Relaxed point defects in Os4Si7Ge (Cc)

Each is one defect in a periodic cell, named by the atoms that it adds and removes. Nearby atoms may have rearranged, and its site needn't be the most stable one. Unless it was free, the lattice is the bulk crystal's, which may come from another functional.

Os in place of one Si atom (Ge6Os25Si41, charge -3, atomic moments summing to 0.9 μB), loosely relaxed in r2SCAN:
72
Lattice="10.2374 0 0.0058 5.114 -4.0706 -8.2615 -0.0047 8.1411 -8.2644" pbc="T T T"
Si 6.46 4.265 -16.056
Os 10.215 4.59 -14.978
Ge 8.949 2.451 -14.667
Si 11.555 2.468 -14.651
Si 6.413 2.461 -14.259
Si 14.064 2.465 -14.25
Os 5.137 4.538 -13.914
Si 11.537 4.298 -12.858
Si 8.922 4.322 -12.848
Os 12.44 2.048 -12.401
Os 8.037 2.064 -12.381
Os 2.914 6.099 -12.367
Si 8.93 -0.203 -11.929
Si 11.522 -0.222 -11.914
Si 3.822 3.858 -11.943
Si 6.431 3.87 -11.921
Os 5.201 -0.404 -10.949
Os 10.269 3.537 -10.881
Si 6.459 1.637 -10.558
Ge 3.83 1.606 -10.514
Si 11.605 5.614 -10.538
Ge 8.961 5.699 -10.545
Si 8.939 1.613 -10.121
Si 11.519 1.592 -10.107
Si 3.841 5.673 -10.11
Si 6.415 5.704 -10.092
Os 10.21 -0.464 -9.758
Os 5.15 3.608 -9.769
Si 6.424 -0.219 -8.752
Si 3.861 -0.317 -8.713
Si 11.56 3.82 -8.724
Si 8.939 3.85 -8.736
Si 3.819 7.908 -8.716
Os 7.322 2.04 -8.301
Os 2.241 6.062 -8.275
Os 8.002 -2.029 -8.209
Os 12.246 -1.978 -8.158
Os 2.893 2.002 -8.23
Os 8.019 6.115 -8.216
Si 14.127 -3.83 -7.887
Si 8.904 0.213 -7.786
Si 3.817 4.246 -7.799
Si 6.428 4.294 -7.784
Si 11.484 0.244 -7.738
Os 10.278 4.596 -6.765
Os 5.127 0.512 -6.749
Ge 3.769 -1.625 -6.41
Si 6.424 -1.597 -6.382
Ge 8.947 2.47 -6.413
Si 11.555 2.45 -6.37
Si 3.822 2.444 -5.974
Si 6.394 2.464 -6.014
Si 8.916 -1.589 -5.933
Si 11.469 -1.595 -5.916
Os 10.227 0.475 -5.594
Os 5.132 4.542 -5.639
Si 3.821 0.223 -4.584
Si 6.413 0.243 -4.583
Si 1.333 4.323 -4.619
Si 8.941 4.313 -4.606
Os 7.944 2.099 -4.207
Os 7.302 -2.009 -4.118
Os 2.227 2.047 -4.15
Si 11.567 -0.221 -3.63
Si 8.906 -0.089 -3.503
Os 5.133 -0.528 -2.597
Ge 3.824 1.602 -2.248
Si 6.542 1.577 -2.232
Si 1.193 1.619 -1.806
Os 8.962 1.613 -1.657
Os 10.419 -0.634 -1.5
Si 6.438 -0.188 -0.452

Os in place of one Si atom (Ge6Os25Si41, charge -5, atomic moments summing to 0.9 μB), loosely relaxed in r2SCAN:
72
Lattice="10.2374 0 0.0058 5.114 -4.0706 -8.2615 -0.0047 8.1411 -8.2644" pbc="T T T"
Si 6.44 4.267 -16.07
Os 10.184 4.58 -14.947
Ge 8.95 2.446 -14.665
Si 11.551 2.466 -14.649
Si 6.418 2.466 -14.266
Si 14.065 2.482 -14.268
Os 5.141 4.53 -13.911
Si 8.913 4.327 -12.839
Si 11.532 4.293 -12.848
Os 12.439 2.049 -12.403
Os 8.051 2.069 -12.385
Os 2.923 6.085 -12.355
Si 8.933 -0.21 -11.931
Si 11.527 -0.228 -11.907
Si 3.83 3.845 -11.94
Si 6.437 3.874 -11.925
Os 5.243 -0.358 -11.02
Os 10.27 3.528 -10.876
Si 6.466 1.64 -10.573
Ge 3.839 1.578 -10.504
Si 11.618 5.598 -10.531
Ge 8.969 5.712 -10.549
Si 8.938 1.606 -10.122
Si 11.52 1.584 -10.107
Si 3.851 5.672 -10.107
Si 6.422 5.707 -10.091
Os 14.083 -2.403 -9.906
Os 10.203 -0.463 -9.756
Os 5.16 3.61 -9.773
Si 6.395 -0.224 -8.779
Si 3.781 -0.356 -8.687
Si 11.565 3.814 -8.724
Si 8.936 3.851 -8.745
Si 3.816 7.911 -8.708
Os 7.321 2.041 -8.31
Os 2.257 6.052 -8.267
Os 7.992 -2.025 -8.212
Os 2.888 2 -8.228
Os 8.017 6.102 -8.216
Os 12.179 -1.998 -8.063
Si 14.072 -3.792 -7.97
Si 8.896 0.213 -7.788
Si 3.824 4.238 -7.802
Si 6.429 4.29 -7.785
Si 11.483 0.231 -7.729
Os 5.125 0.5 -6.753
Os 10.284 4.604 -6.782
Ge 3.748 -1.656 -6.405
Si 6.414 -1.596 -6.383
Si 11.557 2.442 -6.376
Ge 8.95 2.477 -6.425
Si 3.829 2.434 -5.981
Si 6.399 2.457 -6.021
Si 8.902 -1.575 -5.925
Si 11.439 -1.595 -5.873
Os 10.221 0.486 -5.591
Os 5.135 4.536 -5.639
Si 1.364 4.321 -4.651
Si 3.83 0.209 -4.587
Si 6.425 0.257 -4.575
Si 8.956 4.339 -4.626
Os 2.243 2.03 -4.168
Os 7.956 2.129 -4.223
Os 7.299 -1.999 -4.112
Si 11.577 -0.229 -3.62
Si 8.942 -0.02 -3.447
Os 5.138 -0.526 -2.589
Ge 3.824 1.599 -2.248
Si 6.593 1.589 -2.196
Si 1.153 1.621 -1.845
Os 10.462 -0.676 -1.509
Si 6.439 -0.183 -0.43

Ge in place of one Os atom (Ge7Os23Si42, charge +2, atomic moments summing to 1.4 μB), relaxed in r2SCAN:
72
Lattice="10.2374 0 0.0058 5.114 -4.0706 -8.2615 -0.0047 8.1411 -8.2644" pbc="T T T"
Si 14.018 4.256 -16.069
Si 6.41 4.291 -16.049
Os 10.246 4.586 -15.027
Ge 8.918 2.464 -14.68
Si 11.544 2.491 -14.655
Si 6.363 2.43 -14.285
Si 14.038 2.426 -14.258
Os 5.118 4.52 -13.919
Si 8.927 4.31 -12.878
Si 11.562 4.314 -12.886
Os 8.002 2.042 -12.388
Os 12.43 2.035 -12.427
Si 8.906 -0.198 -11.951
Si 3.795 3.86 -11.957
Si 11.525 -0.189 -11.879
Si 6.404 3.86 -11.94
Os 5.136 -0.528 -10.868
Os 10.303 3.599 -10.949
Si 6.389 1.578 -10.669
Ge 8.942 5.696 -10.561
Ge 3.79 1.599 -10.548
Si 11.57 5.7 -10.549
Si 8.951 1.705 -10.164
Si 11.516 1.657 -10.118
Si 3.815 5.697 -10.13
Si 6.385 5.686 -10.142
Os 5.102 3.586 -9.796
Os 10.19 -0.383 -9.734
Si 6.379 -0.319 -8.755
Si 9.016 3.837 -8.818
Si 11.567 3.853 -8.753
Si 3.786 -0.237 -8.725
Os 12.418 -2.05 -8.279
Ge 6.862 2.059 -8.305
Os 2.191 6.1 -8.292
Os 7.991 6.073 -8.262
Os 7.999 -1.998 -8.224
Os 2.897 2.034 -8.241
Si 11.565 0.217 -7.763
Si 3.78 4.277 -7.823
Si 6.359 4.392 -7.784
Si 9.004 0.177 -7.691
Os 5.129 0.54 -6.76
Os 10.204 4.524 -6.776
Ge 3.827 -1.623 -6.414
Si 6.431 -1.608 -6.386
Ge 8.889 2.37 -6.414
Si 11.545 2.421 -6.391
Si 11.529 -1.622 -5.98
Si 3.793 2.457 -5.979
Si 8.945 -1.636 -5.949
Si 6.379 2.473 -5.851
Os 10.283 0.439 -5.572
Os 5.133 4.531 -5.648
Si 3.811 0.242 -4.593
Si 6.416 0.22 -4.584
Si 1.282 4.268 -4.639
Si 8.914 4.28 -4.6
Os 7.307 -2.034 -4.151
Os 2.915 -2.024 -4.121
Os 2.199 2.045 -4.134
Os 8.005 2.043 -4.064
Si 8.917 -0.207 -3.656
Si 11.558 -0.233 -3.638
Os 5.129 -0.497 -2.611
Ge 3.816 1.645 -2.256
Si 6.414 1.642 -2.248
Si 1.271 1.58 -1.87
Si 8.925 1.599 -1.834
Os 10.249 -0.475 -1.489
Si 3.805 -0.216 -0.467
Si 6.417 -0.227 -0.487

Ge in place of one Os atom (Ge7Os23Si42, charge -2), loosely relaxed in r2SCAN:
72
Lattice="10.2374 0 0.0058 5.114 -4.0706 -8.2615 -0.0047 8.1411 -8.2644" pbc="T T T"
Si 6.432 4.271 -16.061
Si 14.043 4.287 -16.063
Os 10.249 4.591 -15.032
Ge 8.957 2.424 -14.709
Si 11.557 2.463 -14.684
Si 6.411 2.461 -14.264
Si 14.052 2.474 -14.246
Os 5.144 4.545 -13.923
Si 8.932 4.299 -12.887
Si 11.538 4.306 -12.879
Os 12.409 2.066 -12.474
Os 8.034 2.039 -12.418
Si 8.923 -0.215 -11.969
Si 11.545 -0.223 -11.957
Si 3.821 3.856 -11.964
Si 6.44 3.847 -11.949
Os 5.167 -0.503 -10.881
Os 10.235 3.561 -10.909
Si 6.425 1.627 -10.564
Si 11.56 5.683 -10.552
Ge 3.762 1.615 -10.453
Ge 8.934 5.684 -10.535
Si 11.464 1.566 -10.235
Si 8.904 1.614 -10.141
Si 3.838 5.674 -10.137
Si 6.416 5.707 -10.129
Os 10.224 -0.505 -9.806
Os 5.206 3.627 -9.845
Si 3.831 -0.196 -8.702
Si 6.404 -0.227 -8.711
Si 8.886 3.849 -8.71
Si 11.421 3.878 -8.748
Si 3.812 7.892 -8.738
Os 12.447 -2.038 -8.282
Os 7.306 2.027 -8.296
Os 2.197 6.065 -8.306
Os 8.014 -2.056 -8.239
Ge 2.621 2 -8.157
Os 8.021 6.132 -8.244
Si 3.804 4.192 -7.877
Si 11.41 0.134 -7.791
Si 8.879 0.198 -7.837
Si 6.408 4.298 -7.83
Os 5.203 0.51 -6.684
Os 10.228 4.629 -6.719
Ge 3.839 -1.601 -6.405
Si 6.453 -1.61 -6.401
Ge 8.908 2.469 -6.399
Si 11.476 2.543 -6.271
Si 8.934 -1.62 -5.989
Si 11.526 -1.622 -5.979
Si 3.793 2.465 -5.992
Si 6.395 2.462 -5.985
Os 5.162 4.528 -5.662
Os 10.234 0.46 -5.636
Si 6.441 0.243 -4.588
Si 3.828 0.251 -4.59
Si 1.301 4.327 -4.572
Si 8.928 4.334 -4.561
Os 7.338 -2.022 -4.156
Os 2.897 -2.019 -4.116
Os 2.18 2.033 -4.118
Os 8.045 2.05 -4.086
Si 8.928 -0.198 -3.67
Si 11.542 -0.218 -3.648
Os 5.152 -0.508 -2.617
Ge 3.818 1.593 -2.268
Si 6.456 1.618 -2.281
Si 1.286 1.618 -1.845
Si 8.962 1.63 -1.842
Os 10.258 -0.473 -1.501
Si 6.44 -0.212 -0.477

Ge in place of one Os atom (Ge7Os23Si42, charge +3, atomic moments summing to 0.7 μB), relaxed in r2SCAN:
72
Lattice="10.2374 0 0.0058 5.114 -4.0706 -8.2615 -0.0047 8.1411 -8.2644" pbc="T T T"
Si 14.022 4.256 -16.066
Si 6.408 4.299 -16.05
Os 10.245 4.588 -15.025
Ge 8.907 2.472 -14.669
Si 11.54 2.503 -14.648
Si 6.358 2.428 -14.281
Si 14.039 2.425 -14.257
Os 5.12 4.522 -13.918
Si 8.924 4.309 -12.87
Si 11.565 4.317 -12.878
Os 7.986 2.042 -12.363
Os 12.432 2.033 -12.427
Os 2.922 6.112 -12.379
Si 3.8 3.859 -11.954
Si 8.903 -0.202 -11.939
Si 11.52 -0.187 -11.883
Si 6.402 3.866 -11.928
Os 5.123 -0.527 -10.887
Os 10.299 3.596 -10.948
Si 6.378 1.565 -10.666
Ge 3.787 1.604 -10.553
Ge 8.944 5.702 -10.562
Si 11.573 5.701 -10.546
Si 8.957 1.701 -10.143
Si 11.519 1.657 -10.119
Si 3.819 5.698 -10.121
Si 6.388 5.688 -10.138
Os 5.116 3.581 -9.768
Os 10.199 -0.389 -9.733
Si 6.358 -0.332 -8.775
Si 9.02 3.847 -8.829
Si 11.573 3.853 -8.757
Si 3.783 -0.239 -8.74
Os 12.427 -2.052 -8.285
Ge 6.784 2.078 -8.301
Os 2.185 6.106 -8.287
Os 7.995 6.061 -8.254
Os 7.997 -1.97 -8.222
Os 2.905 2.038 -8.244
Si 11.59 0.213 -7.76
Si 3.769 4.287 -7.813
Si 6.346 4.416 -7.757
Si 9.07 0.159 -7.662
Os 5.138 0.545 -6.78
Os 10.195 4.513 -6.789
Ge 8.915 2.326 -6.467
Ge 3.832 -1.624 -6.413
Si 6.434 -1.606 -6.383
Si 11.55 2.417 -6.39
Si 11.542 -1.632 -5.974
Si 3.786 2.459 -5.979
Si 8.95 -1.639 -5.936
Si 6.341 2.492 -5.854
Os 10.315 0.426 -5.558
Os 5.114 4.542 -5.638
Si 3.812 0.239 -4.591
Si 6.408 0.214 -4.601
Si 1.28 4.263 -4.646
Si 8.907 4.278 -4.624
Os 7.306 -2.032 -4.147
Os 2.206 2.043 -4.132
Os 7.991 2.043 -4.128
Si 8.925 -0.207 -3.666
Si 11.571 -0.24 -3.627
Os 5.137 -0.494 -2.611
Ge 3.818 1.643 -2.253
Si 6.417 1.64 -2.26
Si 1.269 1.579 -1.877
Si 8.919 1.597 -1.854
Os 10.246 -0.473 -1.489
Si 3.802 -0.21 -0.462
Si 6.418 -0.227 -0.483

Ge in place of one Os atom (Ge7Os23Si42, charge +1, atomic moments summing to 0.7 μB), relaxed in r2SCAN:
72
Lattice="10.2374 0 0.0058 5.114 -4.0706 -8.2615 -0.0047 8.1411 -8.2644" pbc="T T T"
Si 14.015 4.249 -16.069
Si 6.414 4.298 -16.049
Os 10.248 4.588 -15.035
Ge 8.915 2.469 -14.674
Si 11.539 2.487 -14.657
Si 6.363 2.428 -14.281
Si 14.039 2.421 -14.261
Os 5.12 4.518 -13.924
Si 8.935 4.311 -12.875
Si 11.567 4.315 -12.894
Os 7.995 2.046 -12.381
Os 12.432 2.038 -12.434
Si 3.799 3.857 -11.958
Si 8.904 -0.19 -11.937
Si 11.519 -0.188 -11.887
Si 6.401 3.856 -11.934
Os 10.322 3.609 -10.958
Os 5.119 -0.538 -10.87
Ge 3.788 1.595 -10.555
Si 6.403 1.552 -10.646
Ge 8.945 5.69 -10.557
Si 11.577 5.701 -10.55
Si 8.931 1.724 -10.129
Si 11.513 1.661 -10.122
Si 3.818 5.697 -10.129
Si 6.384 5.679 -10.139
Os 5.087 3.587 -9.799
Os 10.19 -0.378 -9.733
Si 6.398 -0.296 -8.78
Si 9.034 3.813 -8.823
Si 11.574 3.853 -8.754
Si 3.786 -0.241 -8.727
Os 12.417 -2.056 -8.284
Ge 6.741 2.061 -8.3
Os 2.193 6.105 -8.291
Os 7.991 6.06 -8.261
Os 8.002 -1.984 -8.223
Os 2.899 2.036 -8.243
Si 11.573 0.218 -7.763
Si 3.783 4.28 -7.822
Si 6.372 4.369 -7.758
Si 9.022 0.2 -7.678
Os 5.118 0.542 -6.763
Os 10.209 4.522 -6.775
Ge 8.878 2.345 -6.463
Ge 3.83 -1.622 -6.417
Si 6.432 -1.599 -6.388
Si 11.545 2.416 -6.385
Si 11.536 -1.626 -5.981
Si 3.791 2.459 -5.974
Si 8.952 -1.628 -5.949
Si 6.396 2.5 -5.877
Os 10.312 0.424 -5.558
Os 5.109 4.534 -5.637
Si 3.811 0.244 -4.593
Si 6.416 0.226 -4.59
Si 1.277 4.267 -4.633
Si 8.909 4.269 -4.612
Os 7.311 -2.034 -4.151
Os 2.921 -2.025 -4.12
Os 2.201 2.045 -4.123
Os 8.002 2.043 -4.069
Si 8.925 -0.206 -3.662
Si 11.566 -0.234 -3.628
Os 5.131 -0.495 -2.61
Ge 3.817 1.65 -2.252
Si 6.414 1.645 -2.253
Si 1.268 1.584 -1.865
Si 8.921 1.593 -1.84
Os 10.253 -0.476 -1.482
Si 3.803 -0.21 -0.468
Si 6.419 -0.235 -0.488

Ge in place of one Os atom (Ge7Os23Si42, charge -1, atomic moments summing to 0.6 μB), loosely relaxed in r2SCAN:
72
Lattice="10.2374 0 0.0058 5.114 -4.0706 -8.2615 -0.0047 8.1411 -8.2644" pbc="T T T"
Si 6.434 4.268 -16.062
Si 14.042 4.28 -16.061
Os 10.245 4.587 -15.038
Ge 8.949 2.431 -14.705
Si 11.553 2.46 -14.7
Si 6.41 2.443 -14.274
Si 14.064 2.45 -14.265
Os 5.146 4.531 -13.932
Si 8.918 4.304 -12.9
Si 11.54 4.302 -12.894
Os 12.41 2.052 -12.5
Os 8.02 2.038 -12.415
Si 11.55 -0.217 -11.966
Si 3.82 3.86 -11.978
Si 6.436 3.851 -11.953
Si 8.921 -0.197 -11.945
Os 5.134 -0.49 -10.86
Os 10.222 3.575 -10.945
Si 6.421 1.633 -10.559
Si 11.556 5.692 -10.562
Ge 3.746 1.638 -10.481
Ge 8.93 5.689 -10.545
Si 11.471 1.614 -10.264
Si 8.907 1.637 -10.139
Si 3.834 5.68 -10.144
Si 6.41 5.71 -10.136
Os 10.267 -0.442 -9.774
Os 5.2 3.634 -9.85
Si 11.436 3.861 -8.804
Si 3.818 -0.231 -8.709
Si 6.404 -0.218 -8.707
Si 8.891 3.844 -8.732
Si 3.808 7.896 -8.745
Os 12.444 -2.041 -8.277
Os 7.304 2.027 -8.299
Os 2.199 6.061 -8.313
Os 8.017 -2.045 -8.236
Os 8.024 6.12 -8.249
Ge 2.764 1.979 -8.136
Si 3.802 4.217 -7.876
Si 8.882 0.206 -7.82
Si 6.409 4.294 -7.833
Si 11.425 0.145 -7.728
Os 5.178 0.509 -6.691
Os 10.263 4.57 -6.749
Ge 3.832 -1.609 -6.4
Si 6.445 -1.612 -6.403
Ge 8.914 2.451 -6.403
Si 11.498 2.496 -6.243
Si 8.93 -1.62 -5.983
Si 11.52 -1.633 -5.966
Si 6.395 2.457 -5.993
Si 3.79 2.461 -5.937
Os 5.134 4.511 -5.672
Os 10.228 0.453 -5.607
Si 3.817 0.247 -4.577
Si 6.432 0.242 -4.592
Si 1.298 4.32 -4.558
Si 8.931 4.32 -4.582
Os 7.326 -2.021 -4.159
Os 2.898 -2.019 -4.116
Os 2.176 2.044 -4.08
Os 8.031 2.05 -4.092
Si 8.913 -0.201 -3.661
Si 11.541 -0.216 -3.631
Os 5.15 -0.494 -2.614
Ge 3.835 1.624 -2.251
Si 6.455 1.632 -2.271
Si 1.28 1.624 -1.827
Si 8.95 1.615 -1.846
Os 10.254 -0.47 -1.497
Si 6.437 -0.214 -0.479

Si in place of one Os atom (Ge6Os23Si43, charge -2), loosely relaxed in r2SCAN:
72
Lattice="10.2374 0 0.0058 5.114 -4.0706 -8.2615 -0.0047 8.1411 -8.2644" pbc="T T T"
Si 6.429 4.273 -16.061
Si 14.042 4.282 -16.063
Os 10.248 4.581 -15.023
Ge 8.956 2.412 -14.709
Si 11.56 2.456 -14.669
Si 6.413 2.455 -14.266
Si 14.054 2.464 -14.238
Os 5.141 4.537 -13.919
Si 8.933 4.295 -12.887
Si 11.541 4.302 -12.87
Os 8.026 2.039 -12.413
Os 12.42 2.058 -12.441
Si 8.919 -0.218 -11.975
Si 3.823 3.858 -11.955
Si 11.543 -0.22 -11.942
Si 6.442 3.851 -11.947
Os 5.155 -0.491 -10.873
Os 10.239 3.564 -10.902
Si 6.424 1.628 -10.561
Ge 8.937 5.685 -10.533
Si 11.561 5.686 -10.545
Ge 3.759 1.627 -10.42
Si 11.463 1.575 -10.186
Si 8.904 1.613 -10.142
Si 3.837 5.683 -10.133
Si 6.418 5.71 -10.128
Os 10.217 -0.502 -9.801
Os 5.208 3.633 -9.841
Si 3.786 -0.17 -8.675
Si 6.399 -0.221 -8.713
Si 8.897 3.845 -8.716
Si 11.459 3.864 -8.739
Si 3.813 7.897 -8.736
Os 12.445 -2.048 -8.281
Os 7.312 2.027 -8.294
Os 2.198 6.08 -8.305
Os 8.011 -2.05 -8.241
Si 2.634 2.011 -8.204
Os 8.022 6.124 -8.238
Si 3.771 4.171 -7.889
Si 8.889 0.199 -7.83
Si 11.452 0.172 -7.815
Si 6.406 4.296 -7.82
Os 5.186 0.51 -6.695
Os 10.236 4.611 -6.729
Ge 3.835 -1.61 -6.406
Si 6.451 -1.612 -6.402
Ge 8.919 2.465 -6.398
Si 11.512 2.512 -6.326
Si 8.938 -1.62 -5.99
Si 11.525 -1.619 -5.989
Si 3.781 2.467 -6.047
Si 6.395 2.46 -5.984
Os 5.163 4.522 -5.655
Os 10.24 0.457 -5.643
Si 6.437 0.242 -4.591
Si 3.82 0.251 -4.599
Si 1.3 4.313 -4.582
Si 8.931 4.33 -4.559
Os 7.339 -2.021 -4.157
Os 2.895 -2.02 -4.115
Os 2.18 2.033 -4.132
Os 8.036 2.053 -4.088
Si 8.929 -0.192 -3.672
Si 11.54 -0.216 -3.654
Os 5.148 -0.504 -2.62
Ge 3.812 1.597 -2.275
Si 6.451 1.62 -2.276
Si 1.28 1.626 -1.851
Si 8.954 1.638 -1.839
Os 10.255 -0.466 -1.505
Si 6.437 -0.215 -0.472

Si in place of one Os atom (Ge6Os23Si43, charge +1, atomic moments summing to 0.7 μB), loosely relaxed in r2SCAN:
72
Lattice="10.2374 0 0.0058 5.114 -4.0706 -8.2615 -0.0047 8.1411 -8.2644" pbc="T T T"
Si 6.419 4.294 -16.051
Si 14.024 4.255 -16.071
Os 10.255 4.588 -15.032
Ge 8.924 2.466 -14.677
Si 11.545 2.479 -14.66
Si 6.369 2.424 -14.28
Si 14.044 2.423 -14.261
Os 5.125 4.52 -13.923
Si 8.936 4.31 -12.876
Si 11.567 4.311 -12.89
Os 8 2.044 -12.386
Os 12.438 2.04 -12.428
Si 3.81 3.856 -11.954
Si 8.913 -0.193 -11.944
Si 11.525 -0.191 -11.894
Si 6.411 3.852 -11.932
Os 5.134 -0.53 -10.871
Os 10.31 3.598 -10.948
Ge 3.805 1.599 -10.551
Si 6.439 1.563 -10.593
Ge 8.948 5.692 -10.557
Si 11.578 5.697 -10.55
Si 8.924 1.708 -10.134
Si 11.519 1.656 -10.122
Si 3.828 5.689 -10.126
Si 6.394 5.68 -10.134
Os 5.123 3.572 -9.778
Os 10.196 -0.382 -9.733
Si 6.443 -0.258 -8.775
Si 8.999 3.81 -8.818
Si 11.569 3.847 -8.754
Si 3.807 -0.236 -8.729
Os 12.428 -2.051 -8.284
Si 6.799 2.053 -8.279
Os 2.197 6.099 -8.293
Os 8 6.07 -8.258
Os 8.011 -1.999 -8.226
Os 2.906 2.036 -8.244
Si 11.573 0.222 -7.767
Si 3.798 4.278 -7.821
Si 6.41 4.331 -7.762
Si 9 0.199 -7.696
Os 5.151 0.558 -6.78
Os 10.206 4.515 -6.783
Ge 8.879 2.351 -6.46
Ge 3.842 -1.612 -6.418
Si 6.442 -1.601 -6.395
Si 11.552 2.42 -6.389
Si 8.956 -1.63 -5.952
Si 11.541 -1.623 -5.983
Si 3.803 2.459 -5.979
Si 6.414 2.512 -5.921
Os 10.304 0.431 -5.572
Os 5.119 4.535 -5.637
Si 3.822 0.246 -4.598
Si 6.425 0.232 -4.596
Si 1.285 4.273 -4.627
Si 8.92 4.276 -4.606
Os 7.314 -2.031 -4.151
Os 2.926 -2.026 -4.119
Os 2.209 2.044 -4.13
Os 8.01 2.048 -4.079
Si 8.93 -0.203 -3.665
Si 11.568 -0.229 -3.633
Os 5.138 -0.498 -2.613
Ge 3.823 1.645 -2.256
Si 6.424 1.647 -2.258
Si 1.277 1.593 -1.86
Si 8.933 1.602 -1.843
Os 10.259 -0.474 -1.489
Si 3.812 -0.216 -0.469
Si 6.427 -0.232 -0.487

Si in place of one Os atom (Ge6Os23Si43, charge -1, atomic moments summing to 0.6 μB), loosely relaxed in r2SCAN:
72
Lattice="10.2374 0 0.0058 5.114 -4.0706 -8.2615 -0.0047 8.1411 -8.2644" pbc="T T T"
Si 6.432 4.274 -16.062
Si 14.044 4.278 -16.062
Os 10.246 4.581 -15.028
Ge 8.95 2.422 -14.706
Si 11.556 2.452 -14.68
Si 6.412 2.446 -14.271
Si 14.064 2.449 -14.251
Os 5.144 4.532 -13.928
Si 8.926 4.299 -12.892
Si 11.541 4.298 -12.879
Os 12.421 2.046 -12.458
Os 8.02 2.037 -12.411
Si 8.918 -0.207 -11.958
Si 11.544 -0.22 -11.955
Si 3.824 3.86 -11.967
Si 6.438 3.852 -11.95
Os 5.131 -0.483 -10.859
Os 10.233 3.569 -10.919
Si 6.422 1.632 -10.558
Si 11.559 5.692 -10.554
Ge 8.934 5.688 -10.538
Ge 3.749 1.637 -10.434
Si 11.473 1.607 -10.216
Si 8.907 1.628 -10.139
Si 3.835 5.685 -10.14
Si 6.413 5.71 -10.133
Os 10.258 -0.454 -9.777
Os 5.198 3.634 -9.845
Si 11.463 3.858 -8.773
Si 3.777 -0.192 -8.682
Si 6.398 -0.217 -8.71
Si 8.899 3.842 -8.727
Si 3.813 7.9 -8.742
Os 12.441 -2.05 -8.278
Os 7.31 2.027 -8.297
Os 2.199 6.078 -8.31
Os 8.016 -2.042 -8.242
Si 2.712 2.009 -8.18
Os 8.023 6.116 -8.24
Si 3.773 4.189 -7.89
Si 8.894 0.206 -7.819
Si 11.467 0.173 -7.763
Si 6.404 4.293 -7.827
Os 5.165 0.513 -6.706
Os 10.26 4.576 -6.746
Ge 3.832 -1.616 -6.404
Si 6.446 -1.611 -6.405
Ge 8.918 2.455 -6.397
Si 11.52 2.485 -6.3
Si 8.935 -1.62 -5.987
Si 11.521 -1.629 -5.978
Si 3.77 2.461 -6.014
Si 6.392 2.453 -5.993
Os 5.134 4.507 -5.667
Os 10.238 0.456 -5.625
Si 3.815 0.248 -4.591
Si 6.43 0.242 -4.595
Si 1.295 4.313 -4.57
Si 8.934 4.321 -4.572
Os 7.332 -2.02 -4.159
Os 2.896 -2.023 -4.117
Os 2.179 2.044 -4.105
Os 8.029 2.052 -4.092
Si 8.922 -0.196 -3.667
Si 11.542 -0.214 -3.643
Os 5.148 -0.496 -2.619
Ge 3.828 1.62 -2.264
Si 6.453 1.627 -2.271
Si 1.278 1.631 -1.84
Si 8.948 1.626 -1.841
Os 10.255 -0.467 -1.502
Si 6.434 -0.22 -0.475
